Relaxed surfaces of TaN (Fm-3m)

Miller indices refer to the conventional cell with roughly a = 4.4 Å. A slab's termination, or an adsorbate's site, needn't be the most stable one. Unless it was free, the lattice is the bulk crystal's, which may come from another functional.

A (100) slab (7 N and 7 Ta atoms), relaxed in r2SCAN with the first 6 atoms held:
14
Lattice="3.1087 0 0 0 3.1087 0 0 0 28.089" pbc="T T F"
Ta 0 0 11.846
N 1.554 1.554 11.846
N 0 0 14.044
Ta 1.554 1.554 14.044
Ta 0 0 16.243
N 1.554 1.554 16.243
N 1.554 1.554 7.23
Ta 0 0 7.608
Ta 1.554 1.554 9.547
N 0 0 9.692
N 0 0 18.397
Ta 1.554 1.554 18.542
Ta 0 0 20.481
N 1.554 1.554 20.859

A (311) slab (12 N and 12 Ta atoms), relaxed in r2SCAN with the first 10 atoms held:
24
Lattice="3.1087 0 0 -1.5543 5.1551 0 0 0 30.1437" pbc="T T F"
Ta 1.554 0.469 12.089
N 0 1.875 12.752
Ta 1.554 3.281 13.415
N 0 4.686 14.078
Ta 0 0.937 14.74
N 1.554 2.343 15.403
Ta 0 3.749 16.066
N 0 0 16.729
Ta 1.554 1.406 17.392
N 0 2.812 18.054
N -0.002 1.007 7.697
Ta 1.552 2.202 8.314
N -0.002 3.69 8.527
Ta 1.552 4.899 9.237
N 1.553 1.221 10.091
Ta -0.001 2.786 10.685
N 1.554 4.217 11.404
Ta 1.554 4.25 18.675
N 1.555 0.494 19.424
Ta 0 1.926 20.166
N 1.555 3.47 20.663
Ta 0.001 4.914 21.46
N 0.001 0.931 22.337
Ta 1.556 2.387 22.41

A (110) slab (20 N and 20 Ta atoms), relaxed in r2SCAN with the first 20 atoms held:
40
Lattice="4.3963 0 0 0 6.2173 0 0 0 30.4434" pbc="T T F"
N 0 1.554 12.113
Ta 2.198 1.554 12.113
N 0 4.663 12.113
Ta 2.198 4.663 12.113
Ta 0 0 13.667
N 2.198 0 13.667
Ta 0 3.109 13.667
N 2.198 3.109 13.667
N 0 1.554 15.222
Ta 2.198 1.554 15.222
N 0 4.663 15.222
Ta 2.198 4.663 15.222
Ta 0 0 16.776
N 2.198 0 16.776
Ta 0 3.109 16.776
N 2.198 3.109 16.776
N 0 1.554 18.33
Ta 2.198 1.554 18.33
N 0 4.663 18.33
Ta 2.198 4.663 18.33
N 2.198 0 7.556
Ta 0 0 7.765
N 0 1.687 8.843
N 0 4.53 8.843
Ta 2.198 1.589 9.037
Ta 2.198 4.628 9.037
Ta 0 0 10.422
Ta 0 3.109 10.355
N 2.198 0 10.603
N 2.198 3.109 10.648
N 2.198 0 19.84
N 2.198 3.109 19.796
Ta 0 0 20.021
Ta 0 3.109 20.088
Ta 2.198 1.589 21.407
Ta 2.198 4.628 21.407
N 0 1.687 21.6
N 0 4.53 21.6
Ta 0 0 22.678
N 2.198 0 22.887

A (211) slab (15 N and 15 Ta atoms), relaxed in r2SCAN with the first 12 atoms held:
30
Lattice="3.1087 0 0 0 7.6147 0 0 0 28.3609" pbc="T T F"
Ta 1.554 0 11.937
N 1.554 3.807 11.937
N 0 1.269 12.834
Ta 0 5.076 12.834
Ta 1.554 2.538 13.732
N 1.554 6.346 13.732
Ta 0 0 14.629
N 0 3.807 14.629
N 1.554 1.269 15.527
Ta 1.554 5.076 15.527
Ta 0 2.538 16.424
N 0 6.346 16.424
N 0 1.352 7.72
N 1.554 6.379 8.479
Ta 1.554 2.474 8.565
Ta 0 7.461 8.926
N 0 3.883 9.03
Ta 1.554 4.91 10.032
N 1.554 1.159 10.127
Ta 0 2.613 10.964
N 0 6.331 10.954
N 1.554 3.835 17.348
Ta 1.554 0.116 17.394
N 0 1.495 18.253
Ta 0 5.054 18.369
N 1.554 6.402 19.055
Ta 1.554 2.741 19.281
Ta 0 0.088 19.838
N 0 3.744 20.371
Ta 1.554 5.185 20.675
